Relaxed point defects in K2Ti6O13 (C2/m)

Each is one defect in a periodic cell, named by the atoms that it adds and removes. Nearby atoms may have rearranged, and its site needn't be the most stable one. Unless it was free, the lattice is the bulk crystal's, which may come from another functional.

Ti in place of one O atom (K6O38Ti19, charge +6), loosely relaxed in r2SCAN:
63
Lattice="-7.8128 -5.6798 0.0077 -7.8128 5.6799 0.0077 1.5477 -3.7866 -9.0062" pbc="T T T"
O -6.272 -5.743 -8.97
O -6.264 1.868 -8.98
O -6.313 -1.766 -8.892
O -9.061 -5.749 -8.333
O -9.094 -1.834 -8.288
O -1.416 -3.77 -8.237
O -4.281 -3.607 -8.219
Ti -12.428 -3.797 -8.142
O -4.179 -0.058 -8.092
Ti -4.763 -5.807 -7.985
O -12.11 -1.897 -7.909
Ti -4.861 -1.761 -7.826
Ti -10.233 -5.687 -7.067
Ti -10.254 -1.861 -6.965
K -7.475 0.084 -6.9
K -7.324 -7.602 -6.823
O -2.963 -5.583 -6.823
O -10.726 -3.793 -6.815
O -3.001 -1.894 -6.755
K -7.428 -3.78 -6.742
Ti -2.421 -3.727 -6.571
O -5.516 1.803 -6.397
O -5.535 -5.614 -6.323
O -5.644 -1.795 -6.211
O -8.888 -5.765 -5.641
O -8.923 -1.812 -5.6
O -1.054 -3.724 -5.425
Ti -12.091 -3.758 -5.15
O -3.723 -3.753 -5.109
O -11.521 -1.871 -5.145
O -3.705 0.01 -5.077
Ti -4.271 -5.689 -5
Ti -4.275 -1.846 -4.978
Ti -1.914 -0.05 -4.124
Ti -9.727 -1.789 -4.003
O -10.234 -3.789 -3.879
O -2.547 -1.872 -3.763
O -10.278 0.03 -3.842
Ti -9.736 1.865 -3.767
O -5.107 -1.965 -3.393
O -12.887 0.014 -3.391
O -5.017 1.97 -3.439
K -6.815 0.017 -3.11
O -8.645 -5.69 -2.64
O -8.589 -1.882 -2.617
O -8.531 1.931 -2.51
Ti -11.309 -3.684 -2.387
K -6.756 -3.792 -2.255
K -6.7 3.819 -2.289
O -11.134 1.84 -2.174
Ti -3.714 -2.074 -2.144
O -11.184 -1.877 -2.145
O -3.707 0.082 -1.957
Ti -11.664 -0.03 -1.943
O -9.857 -3.82 -1.048
O -2.112 -1.829 -1.039
O -9.835 0.009 -0.963
Ti -9.397 -1.861 -0.87
Ti -1.507 0.016 -0.937
Ti -9.449 1.871 -0.756
O -12.883 0.03 -0.686
O -4.928 -1.909 -0.626
Ti -4.411 -0.239 -0.277

Ti in place of one O atom (K6O38Ti19, charge -2), loosely relaxed in r2SCAN:
63
Lattice="-7.8128 -5.6798 0.0077 -7.8128 5.6799 0.0077 1.5477 -3.7866 -9.0062" pbc="T T T"
O -9.032 -1.903 -8.258
O -9.006 -5.661 -8.233
Ti -4.582 -5.661 -8.156
Ti -12.405 -3.803 -8.154
O -1.198 -3.812 -8.215
Ti -4.555 -1.892 -8.219
O -12.089 -1.89 -7.957
O -4.276 -3.786 -7.919
O -4.265 0 -7.925
Ti -10.263 -5.681 -6.967
Ti -10.265 -1.897 -6.986
K -7.376 -7.572 -6.856
K -7.357 -3.764 -6.869
Ti -2.463 -3.785 -6.935
O -2.943 -5.685 -6.806
O -10.759 -3.781 -6.813
O -2.91 -1.892 -6.818
K -7.374 -0.02 -6.823
O -5.587 1.89 -6.395
O -5.578 -5.683 -6.344
O -5.568 -1.887 -6.334
O -8.958 -5.651 -5.574
O -8.989 -1.909 -5.575
O -1.159 -3.79 -5.549
O -3.804 -3.787 -5.16
Ti -4.348 -5.657 -5.076
Ti -12.137 -3.786 -5.129
O -11.609 -1.9 -5.108
Ti -4.343 -1.914 -5.081
O -3.766 0.008 -5.121
Ti -9.929 -1.797 -4
Ti -2.09 -0.107 -4.015
Ti -9.813 1.891 -3.905
O -2.574 -1.969 -3.814
O -10.401 0.072 -3.808
O -5.106 1.884 -3.49
O -5.155 -1.888 -3.436
O -12.98 0.009 -3.433
Ti -8.986 -3.787 -2.804
O -8.516 -5.676 -2.688
O -8.513 -1.9 -2.699
O -8.543 1.893 -2.661
O -11.203 -1.869 -2.108
K -6.716 0.011 -2.145
O -3.353 -0.022 -2.117
O -11.207 1.895 -2.084
Ti -3.79 1.896 -2.129
K -6.716 3.777 -2.141
Ti -3.794 -1.875 -2.047
Ti -11.613 -0.018 -2.042
K -6.358 -3.776 -1.901
O -1.974 -1.916 -1.058
O -9.786 0.013 -1.063
O -9.768 -3.789 -1.007
Ti -9.471 -1.836 -0.797
Ti -1.68 -0.07 -0.78
Ti -9.461 1.889 -0.84
O -5.032 -1.854 -0.712
O -12.857 -0.025 -0.714
O -5.026 1.885 -0.695
O -7.783 -1.891 -0.01
O -15.601 -0.009 -0.023
O -7.812 1.886 -0.002

Ti in place of one O atom (K6O38Ti19, charge +3, atomic moments summing to 0.8 μB), loosely relaxed in r2SCAN:
63
Lattice="-7.8128 -5.6798 0.0077 -7.8128 5.6799 0.0077 1.5477 -3.7866 -9.0062" pbc="T T T"
O -6.279 -5.722 -8.967
O -6.263 1.902 -8.96
O -9.016 -5.717 -8.254
O -1.449 -3.731 -8.306
O -9.023 -1.863 -8.24
Ti -4.688 -5.73 -8.077
Ti -12.393 -3.767 -8.13
O -4.169 -0.024 -8.068
O -4.245 -3.73 -8.032
Ti -4.745 -1.805 -7.999
O -12.041 -1.879 -7.949
Ti -10.235 -5.688 -7.006
Ti -10.239 -1.878 -6.953
K -7.413 0.038 -6.886
K -7.342 -7.579 -6.798
O -2.905 -5.649 -6.796
O -10.72 -3.789 -6.813
O -2.937 -1.893 -6.753
K -7.393 -3.8 -6.743
Ti -2.439 -3.774 -6.651
O -5.509 -5.66 -6.353
O -5.508 1.848 -6.393
O -5.574 -1.882 -6.33
O -8.944 -5.704 -5.556
O -8.942 -1.87 -5.539
O -8.893 1.89 -5.464
Ti -12.11 -3.777 -5.086
O -3.729 -3.788 -5.15
O -11.552 -1.893 -5.135
O -3.758 0.002 -5.11
Ti -4.282 -5.707 -5.026
Ti -4.279 -1.871 -5.043
Ti -9.793 -1.87 -3.954
Ti -1.991 -0.011 -4.014
O -10.335 -3.808 -3.835
O -2.53 -1.903 -3.836
O -10.306 0.002 -3.828
Ti -9.782 1.877 -3.8
O -5.118 -1.943 -3.457
O -12.913 0.021 -3.412
O -5.119 1.964 -3.445
K -6.844 -0.011 -2.882
O -8.589 -5.677 -2.627
O -8.61 -1.916 -2.607
O -8.539 1.938 -2.569
K -6.712 -3.758 -2.205
O -11.114 1.868 -2.152
Ti -3.712 1.98 -2.188
K -6.704 3.81 -2.199
O -11.219 -1.855 -2.094
Ti -3.75 -1.948 -2.115
O -3.463 -0.004 -2.134
Ti -11.646 0.008 -1.977
O -9.843 -3.801 -1.035
O -2.029 -1.855 -1.001
O -9.818 0.008 -0.976
Ti -1.512 0.015 -0.935
Ti -9.434 -1.881 -0.847
Ti -9.459 1.892 -0.794
O -5.089 -1.784 -0.744
O -12.886 0.051 -0.712
Ti -4.466 0.024 -0.417
O -7.799 1.974 0.005

Ti in place of one O atom (K6O38Ti19, charge +5, atomic moments summing to 0.7 μB), loosely relaxed in r2SCAN:
63
Lattice="-7.8128 -5.6798 0.0077 -7.8128 5.6799 0.0077 1.5477 -3.7866 -9.0062" pbc="T T T"
O -6.258 -5.744 -8.98
O -6.271 1.887 -8.965
O -6.284 -1.79 -8.914
O -9.041 -5.742 -8.291
O -1.475 -3.734 -8.308
O -9.064 -1.859 -8.27
Ti -12.421 -3.781 -8.139
O -4.282 -3.628 -8.132
O -4.187 -0.039 -8.071
Ti -4.718 -5.764 -8.027
O -12.07 -1.873 -7.954
Ti -4.841 -1.761 -7.833
Ti -10.236 -5.685 -7.035
Ti -10.245 -1.872 -6.962
K -7.476 0.083 -6.922
K -7.333 -7.579 -6.801
O -2.932 -5.615 -6.808
O -10.734 -3.79 -6.811
O -2.989 -1.889 -6.753
K -7.415 -3.794 -6.726
Ti -2.447 -3.756 -6.618
O -5.509 -5.617 -6.353
O -5.516 1.829 -6.396
O -5.636 -1.803 -6.217
O -8.93 -5.731 -5.592
O -8.935 -1.841 -5.572
O -1.078 -3.758 -5.464
Ti -12.104 -3.772 -5.119
O -3.725 -3.77 -5.13
O -11.547 -1.885 -5.14
O -3.738 -0.001 -5.082
Ti -4.273 -5.701 -5.005
Ti -4.26 -1.861 -4.979
Ti -1.952 -0.029 -4.056
Ti -9.764 -1.835 -3.981
O -10.293 -3.802 -3.843
O -2.528 -1.894 -3.787
O -10.293 0.012 -3.839
Ti -9.748 1.859 -3.784
O -5.089 -1.986 -3.395
O -12.896 0.017 -3.398
O -5.068 1.941 -3.432
K -6.845 -0.03 -3.146
O -8.594 -5.69 -2.636
O -8.607 -1.908 -2.612
O -8.526 1.899 -2.538
Ti -11.412 -3.693 -2.29
K -6.735 -3.786 -2.224
O -11.117 1.853 -2.163
K -6.698 3.795 -2.232
Ti -3.71 -2.023 -2.108
O -11.206 -1.874 -2.132
O -3.495 -0.015 -2.077
Ti -11.654 -0.015 -1.952
O -9.858 -3.816 -1.041
O -2.036 -1.872 -1.02
O -9.833 -0.005 -0.964
Ti -1.508 -0.001 -0.954
Ti -9.41 -1.878 -0.855
Ti -9.436 1.863 -0.768
O -4.954 -1.741 -0.689
O -12.883 0.034 -0.694
Ti -4.47 0.025 -0.385

Ti in place of one O atom (K6O38Ti19, charge -1, atomic moments summing to 0.8 μB), loosely relaxed in r2SCAN:
63
Lattice="-7.8128 -5.6798 0.0077 -7.8128 5.6799 0.0077 1.5477 -3.7866 -9.0062" pbc="T T T"
O -6.273 -1.896 -8.991
O -9.042 -1.896 -8.261
O -9.024 -5.681 -8.246
Ti -12.414 -3.806 -8.165
O -1.207 -3.787 -8.228
Ti -4.592 -1.896 -8.184
Ti -4.592 -5.661 -8.149
O -12.08 -1.896 -7.964
O -4.281 -3.782 -7.92
O -4.276 -0.008 -7.919
Ti -10.275 -5.683 -6.974
Ti -10.276 -1.895 -6.995
K -7.351 -3.775 -6.874
Ti -2.462 -3.782 -6.938
K -7.372 -7.571 -6.838
O -2.933 -5.685 -6.808
O -10.762 -3.784 -6.811
O -2.922 -1.889 -6.815
K -7.381 -0.011 -6.816
O -5.579 1.893 -6.363
O -5.566 -5.694 -6.345
O -5.566 -1.886 -6.338
O -8.961 -5.636 -5.578
O -8.964 -1.938 -5.587
O -1.165 -3.778 -5.547
O -3.806 -3.786 -5.155
Ti -4.346 -5.65 -5.068
Ti -12.124 -3.782 -5.134
O -11.575 -1.903 -5.107
Ti -4.351 -1.918 -5.068
O -3.765 0.013 -5.115
Ti -9.889 -1.754 -4.034
Ti -2.083 -0.137 -4.03
Ti -9.813 1.897 -3.903
O -2.589 -1.969 -3.807
O -10.395 0.077 -3.803
O -5.083 1.894 -3.474
O -5.159 -1.888 -3.428
O -12.97 -0.003 -3.426
Ti -8.915 -3.791 -2.85
O -8.512 -5.674 -2.694
O -8.509 -1.897 -2.699
O -8.555 1.9 -2.647
K -6.731 0.005 -2.154
K -6.734 3.786 -2.161
O -11.161 -1.892 -2.13
O -3.351 -0.007 -2.125
O -11.216 1.891 -2.075
Ti -3.834 1.892 -2.085
Ti -3.805 -1.873 -2.035
Ti -11.613 -0.025 -2.032
K -6.345 -3.783 -1.881
O -9.754 -3.792 -1.077
O -1.981 -1.911 -1.058
O -9.783 0.012 -1.057
Ti -9.474 -1.826 -0.794
Ti -1.683 -0.081 -0.777
Ti -9.472 1.89 -0.843
O -5.03 -1.845 -0.701
O -12.843 -0.053 -0.705
O -5.068 1.895 -0.72
O -7.79 -1.896 -0.008
O -15.606 -0.005 -0.014

Ti in place of one K atom (K5O39Ti19, charge +3), loosely relaxed in r2SCAN:
63
Lattice="-7.8128 -5.6798 0.0077 -7.8128 5.6799 0.0077 1.5477 -3.7866 -9.0062" pbc="T T T"
O 1.521 -3.792 -9
O -6.283 -5.326 -8.778
O -6.275 -2.239 -8.796
Ti -4.425 -5.812 -8.297
O -1.232 -3.782 -8.253
Ti -4.435 -1.773 -8.295
O -9.037 -5.701 -8.249
O -9.023 -1.875 -8.23
Ti -12.493 -3.788 -8.14
O -4.325 -3.793 -7.956
O -4.318 0.003 -7.954
O -12.13 -1.901 -7.936
Ti -6.075 -3.8 -7.28
O -2.972 -5.677 -6.894
Ti -10.193 -5.643 -6.915
Ti -2.357 -3.788 -6.897
Ti -10.178 -1.933 -6.887
O -2.977 -1.901 -6.896
O -10.732 -3.785 -6.799
K -7.284 -7.501 -6.727
K -7.286 -0.074 -6.726
O -5.515 1.893 -6.379
O -5.637 -5.268 -6.281
O -5.643 -2.308 -6.299
O -8.963 -5.72 -5.532
O -1.095 -3.78 -5.528
O -8.953 -1.866 -5.499
O -11.586 -1.859 -5.162
O -3.788 -0.033 -5.172
Ti -12.085 -3.783 -5.089
O -3.658 -3.789 -5.126
Ti -4.22 -5.666 -5.002
Ti -4.242 -1.917 -5.023
Ti -9.776 -1.882 -3.861
O -10.322 0.004 -3.852
Ti -1.988 0.01 -3.915
Ti -9.754 1.874 -3.874
O -10.323 -3.776 -3.828
O -2.533 -1.904 -3.834
O -5.081 -1.895 -3.463
O -5.079 1.913 -3.461
O -12.902 -0.011 -3.44
O -8.592 -5.693 -2.607
K -6.74 -3.799 -2.49
O -8.563 -1.867 -2.539
O -8.558 1.892 -2.533
K -6.682 0.004 -2.307
K -6.723 3.816 -2.347
O -11.152 -1.88 -2.159
O -3.354 0.005 -2.178
O -11.151 1.884 -2.16
Ti -3.719 -1.907 -2.058
Ti -3.765 1.914 -2.108
Ti -11.657 0.005 -1.955
O -9.819 -3.764 -1.003
O -2.036 -1.909 -1.002
O -9.894 0.002 -0.978
Ti -9.448 -1.863 -0.788
O -5.099 -1.915 -0.834
Ti -1.657 0.02 -0.84
Ti -9.449 1.851 -0.779
O -5.096 1.906 -0.824
O -12.9 0.006 -0.707

Ti in place of one K atom (K5O39Ti19, charge +2, atomic moments summing to 0.9 μB), loosely relaxed in r2SCAN:
63
Lattice="-7.8128 -5.6798 0.0077 -7.8128 5.6799 0.0077 1.5477 -3.7866 -9.0062" pbc="T T T"
O -6.298 -5.364 -8.825
O -6.284 -2.233 -8.827
Ti -4.436 -5.761 -8.255
O -9.042 -5.692 -8.253
O -1.205 -3.785 -8.24
O -9.031 -1.88 -8.233
Ti -4.436 -1.803 -8.246
Ti -12.471 -3.776 -8.134
O -4.248 -3.786 -8.001
O -12.119 -1.893 -7.916
O -4.308 0.006 -7.935
Ti -6.103 -3.815 -7.38
O -2.937 -5.682 -6.868
Ti -10.195 -5.639 -6.918
Ti -2.349 -3.787 -6.9
Ti -10.187 -1.926 -6.896
O -2.931 -1.887 -6.875
O -10.74 -3.782 -6.79
K -7.28 -7.487 -6.741
K -7.276 -0.093 -6.741
O -5.526 1.893 -6.37
O -5.605 -5.31 -6.286
O -5.585 -2.259 -6.32
O -8.964 -5.709 -5.525
O -1.086 -3.784 -5.522
O -8.96 -1.869 -5.499
O -3.787 -0.027 -5.162
Ti -12.098 -3.782 -5.081
O -3.655 -3.788 -5.131
O -11.595 -1.862 -5.149
Ti -4.262 -1.919 -5.052
Ti -4.252 -5.659 -5.031
Ti -9.796 -1.88 -3.874
Ti -1.998 0.004 -3.917
Ti -9.762 1.876 -3.882
O -10.334 -3.78 -3.823
O -2.528 -1.904 -3.827
O -10.326 0.006 -3.842
O -5.082 -1.902 -3.456
O -5.095 1.907 -3.451
O -12.911 0.002 -3.434
O -8.593 -5.69 -2.607
O -8.575 -1.873 -2.554
O -8.56 1.89 -2.538
K -6.74 -3.796 -2.439
K -6.685 -0.004 -2.291
K -6.724 3.814 -2.31
O -11.167 -1.884 -2.16
O -3.363 0.003 -2.164
O -11.153 1.885 -2.157
Ti -3.749 -1.906 -2.059
Ti -3.785 1.906 -2.09
Ti -11.664 0.005 -1.977
O -9.824 -3.771 -1
O -2.028 -1.909 -0.999
O -9.895 0 -0.99
Ti -9.463 -1.867 -0.805
O -5.097 -1.931 -0.82
Ti -1.646 0.01 -0.842
Ti -9.457 1.854 -0.793
O -5.095 1.927 -0.808
O -12.895 0.005 -0.706
O -0.013 -0.003 0.001
